Relaxed crystal structures

Hf3CuN (Cmcm), relaxed in r2SCAN:
{"group": "Cmcm", "cell": {"a": 3.284, "b": 11.025, "c": 8.707}, "sites": [["Hf", "4c", 0, 0.0568, 0.25], ["Hf", "8f", 0, 0.3695, 0.0543], ["Cu", "4c", 0, 0.7502, 0.25], ["N", "4a", 0, 0, 0]]}

Sm3AgN (Imma), relaxed in r2SCAN:
{"group": "Imma", "cell": {"a": 6.989, "b": 9.669, "c": 6.905}, "sites": [["Sm", "4e", 0, 0.25, 0.0918], ["Sm", "8g", 0.25, 0.5471, 0.25], ["Ag", "4e", 0, 0.25, 0.5142], ["N", "4a", 0, 0, 0]]}

Sm3AgN (Pm-3m), relaxed in r2SCAN:
{"group": "Pm-3m", "cell": {"a": 4.905}, "sites": [["Sm", "3c", 0, 0.5, 0.5], ["Ag", "1a", 0, 0, 0], ["N", "1b", 0.5, 0.5, 0.5]]}
